Relaxed structures: Fd-3m SrPd2(100) on Pnma CaZrO3(010)

1 cell of SrPd2(100) on 1 of CaZrO3(010), with [01-1] along [001]; the film is strained by +4.1% and +0.6% in the plane and −2.8% along its normal. The learned potential PET-MAD placed the film on the substrate, for up to three pairs of terminations. DFT then relaxed up to 6 Å on each side of the interface, with the rest of the substrate held and the rest of the film rigid, and the same atoms of each slab alone.

The interface (10 Ca, 30 O, 12 Pd, 6 Sr and 10 Zr atoms), relaxed in r2SCAN+rVV10:
68
Lattice="5.572 0 0 0 5.7655 0 0 0 44.8" pbc="T T F"
O 3.321 2.58 7.083
O 5.037 5.459 7.084
Ca 2.929 0.346 7.262
Ca 5.432 3.229 7.263
O 1.045 1.763 8.603
O 1.741 4.645 8.601
Zr 0.021 0.01 9.019
Zr 2.767 2.892 9.019
O 3.823 1.065 9.442
O 4.538 3.946 9.439
O 0.596 0.247 11.061
Ca 5.514 2.579 11.067
O 2.19 3.131 11.061
Ca 2.843 5.461 11.067
O 3.882 1.151 12.591
O 4.475 4.034 12.591
Zr 0 0 13.045
Zr 2.786 2.883 13.045
O 1.096 1.732 13.499
O 1.69 4.615 13.499
Ca 2.711 0.302 15.045
O 3.383 2.644 15.045
Ca 0.075 3.185 15.045
O 4.975 5.527 15.045
O 1.096 1.732 16.59
O 1.69 4.615 16.59
Zr 0 0 17.045
Zr 2.786 2.883 17.045
O 3.882 1.151 17.499
O 4.475 4.034 17.499
O 0.597 0.239 19.044
Ca 5.497 2.581 19.044
O 2.189 3.122 19.044
Ca 2.861 5.464 19.044
O 3.896 1.165 20.584
O 4.462 4.045 20.557
Zr 2.782 2.877 21.025
Zr 0.004 5.753 21.038
O 1.102 1.728 21.49
O 1.688 4.61 21.494
O 4.963 5.491 23.034
Ca 2.695 0.265 23.109
O 3.389 2.711 23.051
Ca 0.109 3.154 23.078
O 1.164 1.61 24.484
O 1.561 4.458 24.552
Zr 5.544 0.023 24.992
Zr 2.824 2.894 24.97
O 3.8 1.056 25.174
O 4.458 3.981 25.535
Pd 3.39 0.945 27.266
Pd 0.654 0.881 27.517
Sr 4.952 3.728 27.883
Pd 2.217 2.388 29.212
Pd 2.215 5.229 29.203
Sr 4.921 0.891 30.11
Pd 0.771 3.8 31.063
Pd 3.593 3.81 31.07
Sr 2.153 0.925 32.008
Pd 4.953 2.362 32.985
Pd 4.953 5.245 32.983
Sr 2.163 3.807 33.875
Pd 0.764 0.921 34.912
Pd 3.572 0.921 34.914
Sr 4.948 3.8 35.754
Pd 2.169 2.427 36.73
Pd 2.168 5.184 36.729
Sr 4.957 0.919 37.766

The strained slab of Fd-3m SrPd2(100) alone (12 Pd and 6 Sr atoms), relaxed in r2SCAN+rVV10:
18
Lattice="5.572 0 0 0 5.7655 0 0 0 24" pbc="T T F"
Pd 0.776 0.931 6.851
Pd 3.571 0.931 6.851
Sr 4.959 3.816 7.221
Pd 2.175 2.414 8.617
Pd 2.175 5.216 8.618
Sr 4.96 0.933 9.467
Pd 0.752 3.815 10.45
Pd 3.596 3.814 10.45
Sr 2.175 0.934 11.375
Pd 4.961 2.373 12.362
Pd 4.961 5.256 12.36
Sr 2.171 3.818 13.252
Pd 0.771 0.932 14.289
Pd 3.58 0.932 14.291
Sr 4.956 3.811 15.13
Pd 2.177 2.438 16.107
Pd 2.176 5.195 16.106
Sr 4.965 0.929 17.143

The interface (10 Ca, 30 O, 12 Pd, 6 Sr and 10 Zr atoms), relaxed in r2SCAN+rVV10:
68
Lattice="5.572 0 0 0 5.7655 0 0 0 44.8" pbc="T T F"
O 3.321 2.58 7.163
O 5.037 5.459 7.163
Ca 2.929 0.346 7.341
Ca 5.432 3.229 7.342
O 1.045 1.763 8.682
O 1.741 4.645 8.68
Zr 0.021 0.01 9.098
Zr 2.767 2.892 9.098
O 3.823 1.065 9.521
O 4.538 3.946 9.518
O 0.596 0.247 11.14
Ca 5.514 2.579 11.146
O 2.19 3.131 11.14
Ca 2.843 5.461 11.146
O 3.882 1.151 12.67
O 4.475 4.034 12.67
Zr 0 0 13.124
Zr 2.786 2.883 13.124
O 1.096 1.732 13.579
O 1.69 4.615 13.579
Ca 2.711 0.302 15.124
O 3.383 2.644 15.124
Ca 0.075 3.185 15.124
O 4.975 5.527 15.124
O 1.096 1.732 16.669
O 1.69 4.615 16.669
Zr 0 0 17.124
Zr 2.786 2.883 17.124
O 3.882 1.151 17.578
O 4.475 4.034 17.578
O 0.597 0.239 19.123
Ca 5.497 2.581 19.123
O 2.189 3.122 19.123
Ca 2.861 5.464 19.123
O 3.882 1.159 20.656
O 4.464 4.036 20.659
Zr 2.779 2.875 21.132
Zr 5.571 5.762 21.095
O 1.079 1.737 21.551
O 1.676 4.617 21.568
Ca 0.074 3.176 23.115
O 4.935 5.517 23.1
Ca 2.679 0.262 23.169
O 3.356 2.666 23.15
O 1.137 1.612 24.517
O 1.525 4.487 24.575
Zr 5.521 0.067 25
Zr 2.768 2.841 25.151
O 3.782 1.065 25.44
O 4.294 4.12 25.54
Pd 0.541 3.65 26.833
Sr 3.175 5.472 27.401
Pd 2.126 2.42 28.525
Pd 4.87 2.282 28.704
Sr 0.527 5.22 29.548
Pd 3.354 0.884 30.474
Pd 3.388 3.812 30.466
Sr 0.623 2.326 31.418
Pd 1.985 5.221 32.383
Pd 4.771 5.221 32.383
Sr 3.378 2.382 33.358
Pd 0.594 0.853 34.303
Pd 0.595 3.783 34.277
Sr 3.377 5.301 35.196
Pd 1.988 2.298 36.108
Pd 4.768 2.3 36.103
Sr 0.59 5.123 37.385
Pd 3.379 3.849 37.753

The strained slab of Fd-3m SrPd2(100) alone (12 Pd and 6 Sr atoms), relaxed in r2SCAN+rVV10:
18
Lattice="5.572 0 0 0 5.7655 0 0 0 24" pbc="T T F"
Pd 0.526 3.827 6.589
Sr 3.312 5.137 6.999
Pd 1.924 2.3 8.254
Pd 4.699 2.301 8.254
Sr 0.526 5.28 9.171
Pd 3.312 0.85 10.076
Pd 3.311 3.786 10.08
Sr 0.525 2.355 11.027
Pd 1.918 5.212 11.996
Pd 4.704 5.213 11.996
Sr 3.311 2.374 12.971
Pd 0.527 0.845 13.916
Pd 0.528 3.775 13.89
Sr 3.31 5.293 14.809
Pd 1.921 2.289 15.722
Pd 4.7 2.292 15.716
Sr 0.523 5.114 16.998
Pd 3.312 3.84 17.366

The interface (10 Ca, 30 O, 12 Pd, 6 Sr and 10 Zr atoms), relaxed in r2SCAN+rVV10:
68
Lattice="5.572 0 0 0 5.7655 0 0 0 44.8" pbc="T T F"
O 3.847 1.101 7.026
O 4.512 3.982 7.024
Zr 5.446 0.007 7.449
Zr 2.91 2.891 7.449
O 1.19 1.575 7.805
O 1.596 4.459 7.805
Ca 2.647 0.253 9.244
Ca 0.138 3.135 9.246
O 3.409 2.646 9.361
O 4.949 5.529 9.361
O 1.104 1.714 10.885
O 1.682 4.597 10.885
Zr 2.782 2.864 11.369
Zr 0.004 5.747 11.37
O 3.882 1.151 11.813
O 4.475 4.034 11.813
O 0.597 0.239 13.358
Ca 5.497 2.581 13.358
O 2.189 3.122 13.358
Ca 2.861 5.464 13.358
O 3.882 1.151 14.904
O 4.475 4.034 14.904
Zr 0 0 15.358
Zr 2.786 2.883 15.358
O 1.096 1.732 15.812
O 1.69 4.615 15.812
Ca 2.711 0.302 17.358
O 3.383 2.644 17.358
Ca 0.075 3.185 17.358
O 4.975 5.527 17.358
O 1.096 1.732 18.903
O 1.69 4.615 18.903
Zr 0 0 19.357
Zr 2.786 2.883 19.357
O 3.882 1.151 19.811
O 4.475 4.034 19.811
Ca 5.51 2.563 21.322
O 2.173 3.133 21.346
Ca 2.853 5.482 21.338
O 0.586 0.23 21.36
O 4.491 4.005 22.809
O 3.863 1.136 22.942
Zr 2.811 2.942 23.355
Zr 5.55 5.74 23.381
O 1.111 1.702 23.819
O 1.68 4.613 23.852
Ca 2.766 0.508 25.219
Ca 0.064 3.125 25.241
O 3.386 2.689 25.323
O 4.787 5.273 25.264
Pd 0.465 0.008 26.923
Sr 3.237 3.836 27.446
Pd 1.982 1.258 28.655
Pd 4.775 1.434 28.751
Sr 0.513 4.238 29.618
Pd 3.339 5.63 30.524
Pd 3.303 2.8 30.559
Sr 0.555 1.363 31.501
Pd 1.928 4.237 32.458
Pd 4.714 4.237 32.458
Sr 3.321 1.31 33.433
Pd 0.537 2.839 34.378
Pd 0.538 5.675 34.352
Sr 3.321 4.157 35.271
Pd 1.931 1.395 36.183
Pd 4.711 1.392 36.178
Sr 0.534 4.335 37.46
Pd 3.323 5.61 37.828
